Relaxed structures: P63mc ZnO(0001)A on Fm-3m CeO2(111)

4 cells of ZnO(0001)A on 3 of CeO2(111), with [2-1-10] along [1-21]; the film is strained by +2.7% and +2.7% in the plane and −2.9% along its normal. The learned potential PET-MAD placed the film on the substrate, for up to three pairs of terminations. DFT then relaxed up to 6 Å on each side of the interface, with the rest of the substrate held and the rest of the film rigid, and the same atoms of each slab alone.

The strained slab of P63mc ZnO(0001)A alone (36 O and 36 Zn atoms), relaxed in r2SCAN+rVV10:
72
Lattice="0 6.6408 0 -5.7511 -3.3204 0 0 0 35.84" pbc="T T F"
O -0.001 5.552 6.997
Zn -4.893 0.744 8.014
Zn -4.892 3.718 8.014
Zn -1.718 5.551 8.015
O -3.835 -1.089 8.382
Zn -1.917 2.23 8.636
O -0.984 0.613 8.811
O -3.784 2.23 8.812
O -0.984 3.847 8.812
Zn -3.834 -1.092 10.443
Zn -0.941 0.538 10.774
Zn -3.869 2.228 10.775
Zn -0.941 3.919 10.774
O -4.769 -2.71 11.226
O -1.965 -1.092 11.226
O -4.769 0.526 11.226
O -1.917 2.229 11.251
Zn -4.792 -2.754 13.216
Zn -1.916 -1.094 13.216
Zn -4.792 0.566 13.216
Zn -1.916 2.226 13.216
O -3.834 -1.094 13.749
O -0.959 0.567 13.749
O -3.834 2.227 13.749
O -0.959 3.887 13.749
Zn -3.833 -1.094 15.741
Zn -0.958 0.566 15.741
Zn -3.833 2.226 15.741
Zn -0.958 3.886 15.741
O -4.791 -2.755 16.274
O -1.916 -1.094 16.274
O -4.791 0.566 16.274
O -1.916 2.226 16.274
Zn -4.792 -2.754 18.265
Zn -1.916 -1.094 18.265
Zn -4.792 0.566 18.265
Zn -1.916 2.226 18.265
O -3.834 -1.094 18.799
O -0.959 0.567 18.799
O -3.834 2.227 18.799
O -0.959 3.887 18.799
Zn -3.833 -1.094 20.79
Zn -0.958 0.566 20.79
Zn -3.833 2.226 20.79
Zn -0.958 3.886 20.79
O -4.791 -2.755 21.324
O -1.916 -1.094 21.324
O -4.791 0.566 21.324
O -1.916 2.226 21.324
Zn -4.792 -2.754 23.314
Zn -1.916 -1.094 23.314
Zn -4.792 0.566 23.314
Zn -1.916 2.226 23.314
O -3.834 -1.094 23.848
O -0.959 0.567 23.848
O -3.834 2.227 23.848
O -0.959 3.887 23.848
Zn -3.836 -1.096 25.827
Zn -0.972 0.589 25.828
Zn -3.806 2.226 25.828
Zn -0.972 3.862 25.827
O -4.786 -2.743 26.393
O -1.931 -1.094 26.388
O -4.784 0.554 26.39
O -1.916 2.227 26.351
Zn -4.947 0.84 28.327
Zn -4.95 3.614 28.332
Zn -1.6 5.547 28.326
Zn -1.915 2.229 28.403
O -0.976 0.598 28.833
O -3.798 2.229 28.831
O -0.973 3.858 28.835

The interface (18 Ce, 72 O and 36 Zn atoms), relaxed in r2SCAN+rVV10:
126
Lattice="0 6.6408 0 -5.7511 -3.3204 0 0 0 53.76" pbc="T T F"
O -3.83 0.001 6.793
O -5.747 3.322 6.793
O -1.913 3.322 6.793
Ce -5.749 1.106 7.548
Ce -1.915 1.106 7.548
Ce -3.832 4.427 7.548
O -5.749 -1.106 8.347
O -1.915 -1.106 8.347
O -3.832 2.215 8.347
O -3.833 -2.213 9.868
O -5.75 1.108 9.868
O -1.916 1.108 9.868
Ce -1.919 -1.105 10.664
Ce -3.836 2.216 10.664
Ce -0.002 2.216 10.664
O -3.834 0 11.438
O 0 0 11.438
O -1.917 3.32 11.438
O -1.917 -1.107 13
O -3.834 2.214 13
O 0 2.214 13
Ce -3.834 0 13.783
Ce 0 0 13.783
Ce -1.917 3.32 13.783
O -3.834 -2.214 14.566
O -1.917 1.107 14.566
O 0 4.427 14.566
O -3.834 0 16.131
O 0 0 16.131
O -1.917 3.32 16.131
Ce -3.834 -2.214 16.913
Ce -1.917 1.107 16.913
Ce 0 4.427 16.913
O -1.917 -1.107 17.696
O -3.834 2.214 17.696
O 0 2.214 17.696
O -3.836 -2.211 19.256
O -1.913 1.107 19.256
O -0.001 4.423 19.256
Ce -3.833 2.214 20.026
Ce 0 2.214 20.043
Ce -1.917 5.533 20.039
O -3.812 0.019 20.834
O -5.745 3.291 20.834
O -1.944 3.329 20.834
O -5.75 -1.109 22.289
O -3.833 2.213 22.398
O -1.917 5.533 22.388
Ce -3.827 0.018 23.145
Ce -5.736 3.303 23.144
Ce -1.937 3.314 23.149
O -3.914 -2.148 23.835
O -1.816 1.142 23.836
O -0.017 4.322 23.835
Zn -3.865 -1.673 25.797
Zn -1.424 0.861 25.797
Zn -0.449 4.123 25.797
O -3.239 0.205 25.96
O -2.388 3.724 25.956
O -0.11 6.023 25.96
O -5.748 -1.11 26.082
Zn -3.058 0.485 27.911
Zn -5.705 2.405 27.91
Zn -2.719 3.737 27.909
Zn -5.745 -1.111 28.07
O -3.812 -1.264 28.508
O -1.091 0.612 28.508
O -3.827 2.209 28.504
O -0.83 3.959 28.508
Zn -3.826 -1.112 30.484
Zn -0.95 0.548 30.484
Zn -3.826 2.208 30.484
Zn -0.95 3.868 30.484
O -5.744 -1.112 31.018
O -2.868 0.548 31.018
O -5.744 2.208 31.018
O -2.868 3.869 31.018
Zn -5.743 -1.113 33.009
Zn -2.868 0.547 33.009
Zn -5.743 2.208 33.009
Zn -2.868 3.868 33.009
O -3.825 -1.113 33.543
O -0.95 0.547 33.543
O -3.825 2.208 33.543
O -0.95 3.868 33.543
Zn -3.826 -1.112 35.533
Zn -0.95 0.548 35.533
Zn -3.826 2.208 35.533
Zn -0.95 3.868 35.533
O -5.744 -1.112 36.067
O -2.868 0.548 36.067
O -5.744 2.208 36.067
O -2.868 3.869 36.067
Zn -5.743 -1.113 38.058
Zn -2.868 0.547 38.058
Zn -5.743 2.208 38.058
Zn -2.868 3.868 38.058
O -3.825 -1.113 38.592
O -0.95 0.547 38.592
O -3.825 2.208 38.592
O -0.95 3.868 38.592
Zn -3.826 -1.112 40.583
Zn -0.95 0.548 40.583
Zn -3.826 2.208 40.583
Zn -0.95 3.868 40.583
O -5.744 -1.112 41.116
O -2.868 0.548 41.116
O -5.744 2.208 41.116
O -2.868 3.869 41.116
Zn -5.743 -1.114 43.066
Zn -2.884 0.574 43.107
Zn -5.71 2.206 43.108
Zn -2.886 3.839 43.108
O -3.825 -1.113 43.583
O -0.95 0.546 43.582
O -0.952 3.869 43.582
O -3.825 2.207 43.817
Zn -3.966 -1.11 45.537
Zn -0.876 0.672 45.534
Zn -0.881 3.747 45.536
Zn -3.825 2.209 45.861
O -5.742 -1.11 46.145
O -2.806 0.448 46.236
O -2.808 3.974 46.235
O -0.109 5.53 46.238
Zn -1.907 5.534 47.017

The strained slab of P63mc ZnO(0001)A alone (36 O and 36 Zn atoms), relaxed in r2SCAN+rVV10:
72
Lattice="0 6.6408 0 -5.7511 -3.3204 0 0 0 34.56" pbc="T T F"
Zn -3.797 -1.111 6.662
Zn -0.961 0.529 6.662
Zn -0.96 3.893 6.663
O -5.74 -1.11 6.842
O -2.824 0.479 6.872
O -2.824 3.939 6.871
O -0.07 5.532 6.872
Zn -2.892 0.594 8.814
Zn -5.687 2.209 8.814
Zn -2.892 3.821 8.813
Zn -5.74 -1.112 8.947
O -3.826 -1.113 9.396
O -0.947 0.55 9.396
O -3.824 2.207 9.44
O -0.947 3.867 9.396
Zn -3.823 -1.115 11.389
Zn -0.947 0.546 11.389
Zn -3.823 2.206 11.389
Zn -0.947 3.866 11.389
O -5.741 -1.115 11.923
O -2.865 0.546 11.923
O -5.741 2.206 11.923
O -2.865 3.866 11.923
Zn -5.74 -1.115 13.914
Zn -2.865 0.545 13.914
Zn -5.74 2.205 13.914
Zn -2.865 3.865 13.914
O -3.822 -1.115 14.448
O -0.947 0.545 14.448
O -3.822 2.205 14.448
O -0.947 3.865 14.448
Zn -3.823 -1.115 16.439
Zn -0.947 0.546 16.439
Zn -3.823 2.206 16.439
Zn -0.947 3.866 16.439
O -5.741 -1.115 16.972
O -2.865 0.546 16.972
O -5.741 2.206 16.972
O -2.865 3.866 16.972
Zn -5.74 -1.115 18.963
Zn -2.865 0.545 18.963
Zn -5.74 2.205 18.963
Zn -2.865 3.865 18.963
O -3.822 -1.115 19.497
O -0.947 0.545 19.497
O -3.822 2.205 19.497
O -0.947 3.865 19.497
Zn -3.823 -1.115 21.488
Zn -0.947 0.546 21.488
Zn -3.823 2.206 21.488
Zn -0.947 3.866 21.488
O -5.741 -1.115 22.022
O -2.865 0.546 22.022
O -5.741 2.206 22.022
O -2.865 3.866 22.022
Zn -5.74 -1.117 23.971
Zn -2.881 0.572 24.013
Zn -5.707 2.204 24.013
Zn -2.883 3.836 24.013
O -3.822 -1.115 24.489
O -0.947 0.544 24.488
O -0.949 3.866 24.488
O -3.822 2.205 24.722
Zn -3.963 -1.112 26.442
Zn -0.873 0.669 26.439
Zn -0.878 3.744 26.442
Zn -3.822 2.207 26.767
O -5.739 -1.112 27.05
O -2.803 0.446 27.142
O -2.805 3.972 27.14
O -0.106 5.528 27.144
Zn -1.904 5.532 27.922
